Relaxed structures from a DFT study of a Si vacancy near the interface of SiO2 on Si0.75Ge0.25(110) strained to Si

They can include metastable forms and reference structures, such as a clean host or a free molecule. Learned potentials proposed many of the starting structures, and made any amorphous part.

A periodic cell (Ge24H6O73Si127, charge -2), relaxed in r2SCAN:
230
Lattice="10.8886 0 0 0 11.5491 0 -0.1192 0.8476 31.2664" pbc="T T T"
Si 1.508 4.108 0.586
Si 1.498 0.329 0.659
Si 7.938 2.171 0.654
Si 2.887 6.029 0.738
Si 7.944 6.099 0.686
Si 1.479 7.896 0.715
Si 2.902 2.216 0.809
Si 2.721 9.889 0.763
Si 6.62 0.233 0.879
Si 6.684 4.137 0.881
Si 6.678 8.062 0.903
Si 8.062 9.948 0.856
Si 9.496 2.207 2.446
Si 0.009 0.331 2.528
Si 0.023 4.125 2.489
Si 9.493 6.027 2.495
Ge 0.001 7.966 2.607
Si 9.534 9.949 2.659
Si 5.322 0.255 2.804
Si 4.038 2.196 2.83
Si 4.066 6.019 2.774
Si 3.9 9.961 2.795
Ge 5.485 4.082 2.91
Ge 5.334 8.027 2.852
Si 8.214 6.011 4.539
Si 6.782 0.271 4.614
Si 1.233 4.215 4.565
Si 2.659 6.066 4.63
Si 1.298 7.995 4.647
Ge 8.149 9.871 4.627
Si 1.006 0.452 4.697
Ge 8.446 2.016 4.669
Ge 2.567 2.248 4.665
Si 6.999 4.015 4.747
Si 6.813 7.912 4.689
Ge 2.5 10.043 4.733
Si 10.184 0.908 6.492
Ge 10.691 3.894 6.497
Si 4.105 6.024 6.515
Si 9.58 6.071 6.465
Si 5.461 0.255 6.564
Ge 4.066 2.205 6.597
Si 5.519 4.105 6.566
Si 5.402 7.981 6.576
Si 10.82 8.083 6.552
Si 4.038 9.933 6.583
Si 9.506 10.102 6.574
Ge 1.131 0.403 8.318
Si 8.423 1.982 8.274
Si 6.964 3.943 8.396
Si 1.302 4.143 8.399
Ge 8.143 6.018 8.374
Si 1.335 8.04 8.45
Si 6.829 0.262 8.483
Si 2.655 2.243 8.52
Ge 2.705 6.065 8.458
Si 6.754 7.968 8.509
Si 8.133 9.865 8.474
Si 2.624 9.991 8.463
Si 4.018 2.206 10.422
Si 9.496 2.166 10.371
Si 0 4.072 10.366
Ge 5.512 4.071 10.355
Si 4.129 6.051 10.366
Ge 9.552 6.05 10.366
Si 0.016 8.018 10.408
Si 5.405 7.999 10.437
Si 3.992 9.895 10.41
Si 9.522 9.909 10.387
Si -0.01 11.827 10.431
Ge 5.406 11.818 10.415
Si 8.138 2.194 12.294
Si 1.322 4.096 12.316
Ge 2.714 6.038 12.301
Ge 8.131 6.06 12.348
Si 1.365 11.799 12.342
Si 2.696 2.189 12.366
Si 6.786 4.092 12.377
Si 1.334 8.003 12.369
Si 6.734 8.005 12.402
Si 2.722 9.893 12.399
Ge 8.168 9.901 12.361
Si 6.776 11.837 12.376
Ge 9.526 2.214 14.229
Si 4.062 2.172 14.284
Si 5.433 4.073 14.302
Si 0.014 4.153 14.268
Ge 4.104 6.064 14.307
Si 9.528 6.066 14.28
Si -0.011 7.972 14.32
Si 9.499 9.861 14.349
Ge 0.029 11.781 14.329
Si 5.428 11.825 14.304
Si 5.435 8.03 14.377
Si 4.042 9.917 14.373
Si 1.456 4.101 16.136
Si 2.781 2.169 16.242
Si 6.748 4.091 16.242
Si 2.735 6.034 16.247
Ge 8.089 6.054 16.186
Si 8.094 9.905 16.247
Si 6.765 11.824 16.241
Ge 8.211 2.193 16.257
Ge 1.312 7.972 16.341
Si 1.355 11.848 16.326
Si 6.699 8.018 16.378
Si 2.718 9.923 16.365
Si 9.523 5.939 18.047
Si 0.195 4.194 18.056
Si 4.12 2.181 18.191
Si 9.669 2.328 18.171
Si 5.453 4.109 18.209
Si 4.039 5.987 18.188
Si 10.67 7.976 18.235
Si 9.414 9.975 18.163
Si 5.461 11.795 18.197
Si -0.027 11.816 18.253
Si 5.293 7.945 18.358
Si 4.004 9.976 18.372
H 3.207 2.172 19.376
O 8.649 2.755 19.405
O 8.618 5.507 19.37
O 1.047 4.335 19.487
O 6.432 11.736 19.538
O 6.394 4.107 19.579
O 3.117 5.978 19.559
O 8.534 10.112 19.565
O 0.852 11.592 19.637
O 6.094 7.671 19.805
O 3.134 10.283 19.762
Si 7.969 4.131 19.932
Si 1.916 5.339 20.418
Si 0.284 7.926 20.511
Si 7.426 10.865 20.46
Si 1.775 10.652 20.579
O 1.02 6.552 21.002
O 1.083 9.254 21
H 9.854 7.956 21.176
Si 6.111 8.193 21.327
O 6.653 9.719 21.309
O 8.239 4.138 21.505
O 8.079 11.897 21.524
O 2.503 4.519 21.674
O 4.633 8.225 22.013
O 1.965 11.463 21.96
O 6.988 7.218 22.305
O 3.093 2.108 22.596
O 4.953 3.986 22.586
Si 3.355 3.698 22.743
Si 7.699 0.834 23.017
O 6.608 2.018 23.027
Si 8.717 4.603 22.953
O 9.186 6.161 23.027
Si 2.083 0.981 23.164
O 9.961 3.713 23.448
Si 8.105 7.281 23.498
O 0.705 1.69 23.648
Si 6.081 3.421 23.619
Si 4.452 8.341 23.619
O 8.425 8.876 23.659
O 9.032 1.27 23.793
O 7.368 4.38 23.847
O 7.01 11.165 23.792
O 3.22 9.296 23.994
Si 10.208 2.294 24.193
O 4.112 6.869 24.226
O 2.93 4.065 24.272
O 5.832 8.916 24.261
Si 7.236 9.714 24.421
O 2.686 11.785 24.474
O 0.796 10.079 24.842
H 0.364 9.23 24.957
Si 2.394 10.274 24.99
O 5.33 3.278 25.056
O 7.834 6.868 25.063
Si 3.879 3.802 25.571
O 10.12 2.556 25.795
Si 3.599 6.706 25.761
O 1.996 6.971 25.855
O 7.618 9.925 25.975
O 10.288 7.196 26.145
O 9.089 4.909 26.345
O 3.988 5.238 26.321
Si 8.812 6.503 26.312
O 3.239 2.683 26.521
O 2.875 10.034 26.521
H 6.713 12.253 26.521
O 4.363 7.851 26.591
Si 9.461 3.461 26.974
Si 0.806 7.051 26.952
Si 6.796 10.88 27.018
O 5.326 10.269 27.173
Si 4.08 9.28 27.303
O 8.115 2.83 27.623
O 8.132 7.061 27.66
O 1.365 1.314 27.809
O 0.868 5.763 27.891
O 1.034 8.32 27.907
Si 2.642 2.285 27.963
O 10.475 3.598 28.228
O 7.5 10.84 28.465
O 9.87 12.02 28.586
O 2.175 3.646 28.71
O 3.743 1.496 28.847
Si 0.793 4.475 28.85
O 9.715 9.421 28.754
O 7.386 4.977 28.932
O 3.861 8.905 28.86
Si 7.435 3.375 29.001
Si 7.413 6.576 29.028
Si 0.546 12.132 28.998
O 5.903 2.879 29.056
O 5.9 7.16 29.079
Si 0.393 9.185 29.104
O 1.134 10.626 29.149
Si 8.947 10.798 29.142
Si 4.799 2.087 29.93
Si 4.764 8.007 29.881
O 8.281 2.904 30.302
O 8.28 7.025 30.327
O 0.68 1.352 30.411
O 0.564 4.888 30.387
O 0.538 8.498 30.549
O 3.775 7.006 30.675
O 8.852 10.892 30.738
O 5.542 0.933 30.775
O 3.983 3.064 30.919
O 5.529 9.02 30.87
H 3.589 10.741 30.923
H 5.564 5.05 31.051

A periodic cell (Ge24H6O73Si127, net moment 2 μB), relaxed in r2SCAN:
230
Lattice="10.8886 0 0 0 11.5491 0 -0.1192 0.8476 31.2664" pbc="T T T"
Si 1.575 4.096 0.532
Si 1.55 0.297 0.616
Si 7.998 2.14 0.557
Si 7.989 6.059 0.642
Si 2.984 5.986 0.735
Si 1.556 7.86 0.709
Si 2.788 9.859 0.722
Si 6.679 0.211 0.841
Si 2.956 2.195 0.777
Si 8.102 9.916 0.822
Si 6.752 4.093 0.889
Si 6.737 8.021 0.862
Si 9.646 2.211 2.226
Si 0.075 4.141 2.424
Si 0.04 0.284 2.478
Si 9.515 6.014 2.475
Ge 0.036 7.942 2.575
Si 9.56 9.918 2.632
Si 4.023 9.889 2.722
Si 5.406 0.229 2.791
Si 4.104 2.157 2.803
Si 4.176 5.923 2.784
Ge 5.414 7.953 2.814
Ge 5.641 3.964 2.974
Si 1.213 0.309 4.531
Si 1.285 4.162 4.487
Si 8.23 5.978 4.528
Ge 2.628 2.209 4.636
Si 2.702 6.027 4.597
Si 1.328 7.944 4.604
Ge 2.633 9.926 4.643
Ge 8.187 9.868 4.603
Si 6.767 0.232 4.673
Si 6.827 7.893 4.688
Si 7.135 3.911 4.899
Ge 9.089 2.389 6.243
Si 10.647 0.411 6.376
Ge 10.797 4.162 6.456
Si 4.093 6.034 6.503
Si 9.516 6.159 6.482
Si -0.009 8.04 6.545
Si 5.424 0.249 6.58
Ge 4.068 2.218 6.598
Si 5.501 4.132 6.587
Si 5.418 7.976 6.576
Si 4.043 9.902 6.577
Si 9.496 9.943 6.571
Ge 1.206 0.355 8.376
Si 8.075 2.238 8.444
Ge 8.103 6.086 8.423
Si 6.763 0.296 8.498
Si 2.655 2.242 8.513
Si 1.278 4.118 8.454
Ge 2.688 6.054 8.451
Si 1.319 8.021 8.479
Si 6.727 8.031 8.527
Si 2.646 9.937 8.471
Si 8.121 9.928 8.491
Si 6.728 4.137 8.558
Ge 5.368 0.296 10.444
Si 10.812 0.305 10.413
Si 9.449 2.218 10.37
Si 10.842 4.11 10.4
Si 4.021 6.116 10.43
Ge 9.51 6.088 10.403
Si -0.013 8.04 10.431
Si 3.968 9.916 10.443
Si 9.485 9.925 10.406
Si 3.963 2.225 10.459
Ge 5.356 4.16 10.495
Si 5.368 8.027 10.455
Si 8.093 2.22 12.306
Si 1.283 4.126 12.347
Si 1.305 11.833 12.342
Si 2.642 2.211 12.395
Si 6.741 4.119 12.429
Ge 2.634 6.094 12.358
Ge 8.089 6.083 12.381
Si 1.27 8.049 12.411
Si 6.692 8.025 12.418
Si 2.67 9.93 12.411
Ge 8.126 9.922 12.377
Si 6.739 11.86 12.399
Ge 9.484 2.241 14.241
Si 4.023 2.192 14.306
Si 5.391 4.094 14.347
Si -0.029 4.177 14.292
Ge 4.066 6.089 14.334
Si 9.489 6.089 14.305
Ge -0.021 11.804 14.337
Si 5.389 11.848 14.326
Si 10.823 8.005 14.357
Si 5.392 8.056 14.39
Si 3.998 9.944 14.384
Si 9.448 9.889 14.37
Si 1.421 4.12 16.155
Ge 8.051 6.072 16.205
Si 2.743 2.187 16.264
Ge 8.176 2.212 16.268
Si 6.711 4.109 16.28
Si 2.696 6.055 16.27
Si 8.051 9.928 16.262
Si 6.728 11.848 16.26
Si 1.318 11.867 16.331
Ge 1.274 7.992 16.365
Si 6.664 8.037 16.384
Si 2.68 9.943 16.374
Si 0.165 4.209 18.083
Si 9.49 5.954 18.065
Si 4.081 2.194 18.219
Si 9.64 2.34 18.183
Si 5.412 4.123 18.248
Si 4.007 6.007 18.209
Si 9.385 9.982 18.172
Si 5.428 11.814 18.221
Si 10.64 7.987 18.26
Si -0.06 11.824 18.267
Si 5.269 7.959 18.365
Si 3.982 9.986 18.375
H 3.155 2.182 19.392
O 8.588 2.764 19.383
O 8.566 5.518 19.367
O 1.028 4.35 19.499
O 6.409 11.751 19.547
O 6.35 4.122 19.614
O 3.078 6.011 19.569
O 8.496 10.115 19.56
O 0.836 11.591 19.631
O 6.09 7.692 19.794
O 3.106 10.273 19.754
Si 7.932 4.139 19.945
Si 1.897 5.35 20.443
Si 0.26 7.934 20.541
Si 7.404 10.876 20.47
Si 1.758 10.656 20.583
O 0.99 6.556 21.026
O 1.06 9.265 21.014
H 9.824 7.971 21.189
Si 6.106 8.2 21.325
O 6.63 9.732 21.315
O 8.253 4.133 21.503
O 8.081 11.902 21.519
O 2.509 4.524 21.679
O 1.978 11.472 21.949
O 4.628 8.217 22.004
O 6.995 7.223 22.289
O 3.127 2.111 22.586
O 4.97 4.002 22.587
Si 3.375 3.702 22.742
Si 8.737 4.609 22.948
Si 7.716 0.847 23.016
O 6.625 2.03 23.015
O 9.199 6.169 23.005
Si 2.113 0.987 23.155
O 9.989 3.729 23.436
Si 8.118 7.288 23.476
O 0.738 1.702 23.625
Si 6.102 3.43 23.613
Si 4.462 8.339 23.613
O 8.432 8.883 23.636
O 9.059 1.288 23.772
O 7.391 4.388 23.846
O 7.039 11.183 23.81
O 3.217 9.274 23.993
Si 10.241 2.303 24.167
O 4.158 6.861 24.224
O 5.838 8.936 24.244
O 2.949 4.058 24.275
Si 7.25 9.719 24.409
O 2.71 11.78 24.463
H 0.385 9.225 24.89
O 0.808 10.085 24.857
O 7.861 6.875 25.046
Si 2.409 10.272 24.983
O 5.357 3.275 25.053
Si 3.908 3.795 25.567
O 10.173 2.555 25.774
Si 3.636 6.693 25.753
O 2.032 6.954 25.83
O 7.634 9.896 25.97
O 10.325 7.202 26.129
O 9.136 4.913 26.317
O 4.017 5.227 26.325
Si 8.851 6.504 26.279
O 3.276 2.667 26.519
O 2.902 10.035 26.515
O 4.388 7.84 26.596
H 6.782 12.233 26.574
Si 9.497 3.46 26.934
Si 0.845 7.032 26.922
Si 6.833 10.845 27.028
O 5.351 10.266 27.189
Si 4.103 9.275 27.291
O 8.133 2.829 27.551
O 8.177 7.04 27.642
O 1.389 1.277 27.785
Si 2.663 2.254 27.942
O 0.9 5.736 27.857
O 1.096 8.283 27.902
O 10.482 3.584 28.22
O 7.542 10.752 28.479
O 9.907 11.961 28.569
O 2.189 3.604 28.709
O 3.746 1.454 28.849
Si 0.817 4.453 28.815
O 9.774 9.354 28.786
Si 7.441 3.352 28.921
O 7.36 4.953 28.911
O 3.887 8.899 28.857
O 5.921 2.827 29.005
Si 7.45 6.55 28.993
Si 0.582 12.087 28.971
O 5.957 7.172 29.077
Si 0.461 9.137 29.1
Si 8.998 10.734 29.131
O 1.18 10.589 29.163
Si 4.827 2.05 29.894
Si 4.807 8.008 29.856
O 8.301 2.869 30.215
O 8.339 6.955 30.301
O 0.719 1.315 30.39
O 0.611 4.882 30.363
O 0.639 8.437 30.545
O 3.843 6.989 30.671
O 8.919 10.858 30.735
O 5.57 0.911 30.768
O 4.036 3.042 30.899
O 5.555 9.017 30.871
H 3.626 10.715 30.86
H 5.548 5.012 31.142

A periodic cell (Ge24H6O73Si127, charge +2), relaxed in r2SCAN:
230
Lattice="10.8886 0 0 0 11.5491 0 -0.1192 0.8476 31.2664" pbc="T T T"
H 5.5 4.252 0.033
Si 1.586 4.12 0.504
Si 7.917 2.22 0.597
Si 7.966 6.089 0.631
Si 1.441 0.374 0.668
Si 3.005 5.995 0.737
Si 1.593 7.898 0.693
Si 2.738 9.94 0.739
Si 6.675 0.223 0.81
Si 2.942 2.216 0.78
Si 6.711 8.05 0.84
Si 8.088 9.93 0.806
Si 6.661 4.157 0.954
Si 0.079 4.193 2.371
Si 9.563 6.09 2.403
Si 10.769 0.421 2.542
Si 9.407 2.413 2.453
Ge 0.052 8.024 2.531
Si 9.527 9.966 2.622
Si 5.369 0.243 2.742
Si 4.008 9.859 2.728
Si 4.08 2.167 2.821
Si 4.19 5.901 2.806
Ge 5.42 7.93 2.806
Ge 5.668 3.921 3.135
Si 7.93 3.334 4.265
Si 8.324 5.795 4.427
Si 1.171 0.297 4.513
Si 1.259 4.177 4.453
Ge 2.562 2.199 4.609
Si 2.663 6.042 4.572
Si 1.304 7.959 4.573
Ge 8.19 9.729 4.603
Ge 2.614 9.934 4.633
Si 6.824 7.698 4.668
Si 6.572 11.467 4.669
Ge 9.19 2.315 6.323
Si 10.674 0.343 6.396
Si 9.506 6.098 6.446
Ge 10.833 4.142 6.464
Si 4.021 6.063 6.484
Si 10.862 7.992 6.517
Si 4.047 9.868 6.548
Si 5.399 0.256 6.634
Ge 3.991 2.184 6.559
Si 5.296 4.131 6.625
Si 5.43 7.939 6.56
Si 9.485 9.893 6.578
Ge 1.216 0.298 8.388
Si 8.07 2.21 8.444
Si 6.734 4.124 8.448
Ge 8.105 6.071 8.386
Si 6.771 0.266 8.521
Si 2.634 2.203 8.542
Si 1.285 4.088 8.461
Ge 2.665 6.029 8.484
Si 1.304 8.002 8.454
Si 6.716 8.004 8.523
Si 2.664 9.9 8.478
Si 8.118 9.887 8.492
Si 9.451 2.191 10.369
Ge 5.353 4.131 10.449
Si 10.839 4.082 10.403
Si 4.031 6.096 10.423
Ge 9.504 6.06 10.379
Si -0.012 8.008 10.422
Si 9.48 9.898 10.407
Si 10.812 11.82 10.42
Si 3.973 2.195 10.452
Si 5.38 8.001 10.461
Si 3.973 9.883 10.451
Ge 5.375 11.809 10.46
Si 8.107 2.191 12.311
Si 1.29 4.102 12.341
Si 1.306 11.809 12.344
Si 2.646 2.183 12.395
Si 6.753 4.093 12.391
Ge 2.644 6.062 12.36
Ge 8.098 6.057 12.369
Si 1.275 8.021 12.4
Si 6.7 7.999 12.421
Si 2.671 9.902 12.415
Ge 8.135 9.89 12.385
Si 6.75 11.835 12.408
Ge 9.493 2.219 14.247
Si 4.032 2.172 14.298
Si 5.399 4.071 14.323
Si -0.018 4.151 14.293
Ge 4.076 6.067 14.331
Si 9.498 6.064 14.296
Ge -0.013 11.783 14.345
Si 5.396 11.82 14.332
Si -0.053 7.975 14.354
Si 5.401 8.034 14.392
Si 4.001 9.92 14.387
Si 9.461 9.865 14.373
Si 1.434 4.1 16.151
Ge 8.059 6.05 16.194
Si 2.754 2.165 16.26
Ge 8.183 2.192 16.274
Si 6.718 4.089 16.263
Si 2.707 6.032 16.265
Si 8.061 9.906 16.262
Si 1.331 11.847 16.331
Si 6.737 11.827 16.259
Ge 1.282 7.971 16.367
Si 6.673 8.018 16.385
Si 2.688 9.92 16.379
Si 0.175 4.194 18.081
Si 9.5 5.94 18.057
Si 4.09 2.176 18.215
Si 9.652 2.325 18.189
Si 5.418 4.105 18.243
Si 4.017 5.994 18.208
Si 9.394 9.968 18.176
Si 5.439 11.796 18.224
Si 10.647 7.971 18.26
Si -0.05 11.808 18.268
Si 5.279 7.944 18.374
Si 3.99 9.97 18.386
O 8.568 5.502 19.346
H 3.154 2.162 19.378
O 8.602 2.751 19.383
O 1.038 4.339 19.489
O 6.428 11.743 19.535
O 6.364 4.1 19.596
O 3.073 6.008 19.55
O 8.508 10.109 19.558
O 0.851 11.579 19.622
O 6.098 7.679 19.795
O 3.113 10.264 19.757
Si 7.944 4.127 19.946
Si 1.902 5.342 20.439
Si 0.264 7.924 20.548
Si 7.417 10.871 20.476
Si 1.765 10.649 20.592
O 0.99 6.543 21.018
O 1.065 9.255 21.009
H 9.821 7.964 21.178
Si 6.112 8.193 21.33
O 6.636 9.725 21.305
O 8.268 4.137 21.499
O 8.087 11.901 21.519
O 2.524 4.52 21.665
O 4.632 8.215 22
O 1.973 11.471 21.951
O 7.001 7.219 22.29
O 3.127 2.11 22.572
O 4.979 3.998 22.58
Si 3.384 3.698 22.735
Si 7.724 0.847 23.019
O 6.636 2.032 23.016
Si 8.744 4.612 22.952
O 9.205 6.172 23.01
Si 2.115 0.992 23.156
O 9.992 3.73 23.445
Si 8.121 7.288 23.48
O 0.745 1.707 23.638
Si 6.108 3.432 23.612
Si 4.466 8.342 23.61
O 8.435 8.883 23.639
O 9.068 1.283 23.773
O 7.394 4.393 23.842
O 7.044 11.183 23.81
O 3.217 9.275 23.985
Si 10.243 2.303 24.173
O 4.168 6.867 24.229
O 5.84 8.939 24.244
O 2.952 4.062 24.264
Si 7.253 9.72 24.41
O 2.723 11.788 24.458
H 0.402 9.228 24.766
O 0.811 10.091 24.852
Si 2.412 10.28 24.969
O 5.36 3.283 25.053
O 7.858 6.876 25.05
Si 3.908 3.805 25.556
O 10.159 2.555 25.784
Si 3.635 6.702 25.752
O 2.031 6.973 25.816
O 7.631 9.895 25.974
O 10.321 7.207 26.137
O 9.124 4.919 26.336
O 4.006 5.233 26.325
Si 8.849 6.511 26.279
O 3.268 2.677 26.509
O 2.903 10.055 26.505
O 4.377 7.843 26.615
H 6.788 12.236 26.595
Si 9.503 3.469 26.943
Si 0.851 7.058 26.91
Si 6.834 10.842 27.033
O 5.352 10.266 27.211
Si 4.092 9.289 27.284
O 8.154 2.849 27.612
O 8.175 7.052 27.646
O 1.384 1.3 27.809
Si 2.666 2.271 27.933
O 0.926 5.77 27.862
O 1.104 8.315 27.888
O 10.506 3.604 28.217
O 7.544 10.739 28.49
O 9.902 11.973 28.583
O 2.21 3.62 28.718
O 3.753 1.464 28.834
Si 0.84 4.477 28.796
O 9.788 9.357 28.819
O 7.283 4.986 28.929
O 3.853 8.931 28.86
Si 7.448 3.393 28.957
Si 7.433 6.578 28.984
Si 0.574 12.112 28.987
O 5.948 2.82 29.061
O 5.961 7.245 29.096
Si 0.482 9.155 29.096
Si 9 10.736 29.13
O 1.178 10.618 29.203
Si 4.783 8.055 29.85
Si 4.821 2.038 29.89
O 8.313 2.987 30.29
O 8.327 6.944 30.308
O 0.689 1.349 30.413
O 0.623 4.903 30.352
O 0.692 8.439 30.54
O 3.844 7.01 30.671
O 8.92 10.874 30.742
O 5.554 0.887 30.767
O 4.027 3.004 30.924
O 5.489 9.07 30.897
H 3.561 10.909 30.871

A periodic cell (Ge24H6O73Si127, charge -2), relaxed in r2SCAN:
230
Lattice="10.8886 0 0 0 11.5491 0 -0.1192 0.8476 31.2664" pbc="T T T"
Si 1.527 0.344 0.647
Si 8.045 2.185 0.6
Si 1.512 4.125 0.566
Si 2.877 6.062 0.709
Si 7.97 6.078 0.661
Si 2.906 2.237 0.762
Si 1.523 7.956 0.75
Si 2.831 9.949 0.804
Si 6.691 0.298 0.881
Si 6.715 4.118 0.861
Si 6.742 8.061 0.877
Si 8.088 9.975 0.857
Si 10.86 4.046 2.429
Si -0.006 0.358 2.482
Si 9.385 2.172 2.517
Si 9.504 5.99 2.489
Ge -0.009 7.96 2.607
Si 4.048 6.09 2.736
Si 9.553 9.966 2.67
Si 4.049 2.217 2.769
Ge 5.402 4.152 2.824
Ge 5.419 8.046 2.83
Si 4.164 10.069 2.787
Si 5.579 0.467 2.917
Si 1.223 0.284 4.53
Si 1.241 4.135 4.457
Si 8.135 5.873 4.488
Ge 2.612 2.204 4.637
Si 2.638 6.032 4.6
Si 1.33 7.969 4.608
Ge 2.68 9.948 4.633
Ge 8.13 10.132 4.619
Si 7.176 1.144 4.738
Si 6.815 3.782 4.666
Si 6.895 7.966 4.67
Ge 9.199 1.94 6.337
Ge 10.705 3.978 6.393
Si 9.477 6.013 6.422
Si 10.826 0.211 6.506
Si 5.582 0.404 6.48
Si 5.432 4.157 6.527
Si 4.066 6.07 6.488
Si 10.845 7.927 6.519
Si 5.438 8 6.529
Si 9.507 9.844 6.548
Si 4.18 10 6.512
Ge 4.043 2.227 6.615
Si 1.239 4.048 8.404
Ge 2.651 6.006 8.427
Ge 8.103 6.04 8.387
Si 1.342 7.996 8.435
Si 2.772 9.882 8.446
Ge 1.333 0.243 8.454
Si 6.764 0.265 8.498
Si 2.656 2.208 8.53
Si 8.122 2.157 8.476
Si 6.76 4.072 8.458
Si 6.737 7.996 8.497
Si 8.131 9.893 8.47
Si 9.475 2.175 10.396
Si -0.036 4.074 10.384
Ge 5.404 4.106 10.429
Si 4.036 6.05 10.386
Ge 9.53 6.058 10.362
Si 0.013 8.02 10.397
Si 5.401 7.956 10.445
Si 9.491 9.889 10.393
Ge 5.377 11.792 10.44
Si 10.84 11.802 10.422
Si 3.989 2.188 10.451
Si 4.015 9.839 10.45
Si 8.117 2.178 12.318
Si 1.299 4.089 12.33
Ge 2.66 6.05 12.33
Si 1.328 11.79 12.344
Si 2.663 2.176 12.384
Si 6.767 4.084 12.389
Ge 8.126 6.044 12.358
Si 1.288 8.006 12.388
Si 6.717 7.971 12.411
Si 2.691 9.882 12.403
Ge 8.137 9.882 12.367
Si 6.753 11.822 12.392
Si 4.041 2.162 14.295
Ge 9.501 2.205 14.253
Si -0.007 4.141 14.284
Si 5.415 4.063 14.315
Ge 4.082 6.054 14.317
Si 9.511 6.051 14.293
Si -0.046 7.968 14.339
Ge -0.001 11.767 14.336
Si 5.406 11.815 14.32
Si 5.413 8.019 14.383
Si 4.018 9.907 14.377
Si 9.463 9.852 14.36
Si 1.44 4.091 16.151
Ge 8.069 6.044 16.194
Si 2.762 2.159 16.255
Ge 8.189 2.184 16.278
Si 6.726 4.082 16.258
Si 2.717 6.026 16.259
Si 8.068 9.898 16.259
Si 1.337 11.837 16.328
Si 6.741 11.817 16.256
Ge 1.291 7.963 16.351
Si 6.678 8.008 16.383
Si 2.7 9.912 16.371
Si 0.18 4.188 18.073
Si 9.507 5.933 18.054
Si 4.098 2.171 18.207
Si 9.653 2.321 18.186
Si 5.431 4.099 18.225
Si 4.023 5.982 18.201
Si 10.655 7.97 18.248
Si 9.397 9.967 18.17
Si 5.441 11.79 18.211
Si -0.043 11.807 18.259
Si 5.281 7.937 18.365
Si 3.991 9.965 18.375
H 3.184 2.163 19.391
O 8.631 2.749 19.416
O 8.591 5.502 19.367
O 1.034 4.332 19.501
O 6.418 11.737 19.545
O 6.374 4.096 19.591
O 3.099 5.978 19.569
O 8.518 10.111 19.569
O 0.843 11.581 19.634
O 6.092 7.673 19.805
O 3.119 10.265 19.762
Si 7.95 4.127 19.941
Si 1.905 5.335 20.436
Si 0.271 7.924 20.527
Si 7.415 10.868 20.469
Si 1.767 10.647 20.583
O 1.006 6.549 21.015
O 1.068 9.254 21.011
H 9.839 7.957 21.185
Si 6.107 8.193 21.331
O 6.64 9.722 21.312
O 8.23 4.145 21.509
O 8.075 11.903 21.522
O 2.502 4.519 21.687
O 4.629 8.22 22.01
O 1.974 11.469 21.952
O 6.992 7.221 22.302
O 3.112 2.11 22.595
O 4.961 4 22.593
Si 3.365 3.701 22.755
Si 7.704 0.848 23.018
O 6.615 2.033 23.026
Si 8.725 4.614 22.952
O 9.194 6.172 23.013
Si 2.095 0.986 23.159
O 9.975 3.725 23.426
Si 8.115 7.293 23.49
O 0.717 1.7 23.623
Si 6.092 3.436 23.625
Si 4.456 8.348 23.619
O 8.428 8.89 23.64
O 9.044 1.286 23.779
O 7.02 11.179 23.797
O 7.382 4.392 23.852
O 3.222 9.301 23.988
Si 10.223 2.308 24.176
O 4.127 6.876 24.231
O 5.837 8.931 24.247
O 2.941 4.06 24.285
Si 7.244 9.723 24.416
O 2.688 11.786 24.468
O 0.799 10.079 24.838
H 0.364 9.238 24.992
Si 2.397 10.276 24.989
O 5.346 3.293 25.062
O 7.856 6.884 25.055
Si 3.897 3.812 25.585
O 10.147 2.572 25.774
Si 3.618 6.724 25.77
O 2.019 7.002 25.861
O 7.629 9.922 25.968
O 10.312 7.231 26.139
O 9.133 4.933 26.323
O 4 5.253 26.326
Si 8.84 6.524 26.303
O 3.276 2.691 26.542
O 2.881 10.033 26.516
H 6.766 12.263 26.517
O 4.392 7.869 26.591
Si 9.481 3.476 26.951
Si 0.824 7.06 26.955
Si 6.819 10.889 27.013
O 5.334 10.306 27.144
Si 4.101 9.301 27.298
O 8.12 2.847 27.564
O 8.157 7.076 27.649
O 1.375 1.335 27.794
O 0.879 5.743 27.848
Si 2.66 2.291 27.977
O 1.055 8.295 27.951
O 10.482 3.597 28.216
O 7.514 10.83 28.462
O 9.882 12.023 28.566
O 2.183 3.651 28.718
Si 0.799 4.478 28.837
O 7.323 4.981 28.839
O 9.736 9.427 28.759
O 3.743 1.491 28.873
Si 7.436 3.383 28.947
O 3.893 8.94 28.856
O 5.927 2.826 29.031
Si 7.419 6.571 29.002
Si 0.56 12.137 28.977
O 5.924 7.198 29.069
Si 0.416 9.207 29.113
O 1.166 10.639 29.093
Si 8.965 10.804 29.14
Si 4.815 2.088 29.942
Si 4.789 8.035 29.879
O 8.328 2.963 30.226
O 8.312 6.961 30.301
O 0.693 1.326 30.403
O 0.568 4.922 30.365
O 0.559 8.6 30.591
O 3.79 7.035 30.664
O 8.874 10.914 30.733
O 5.53 0.955 30.836
O 4.006 3.112 30.891
O 5.558 9.039 30.873
H 3.6 10.744 30.886
H 5.642 5.054 30.99
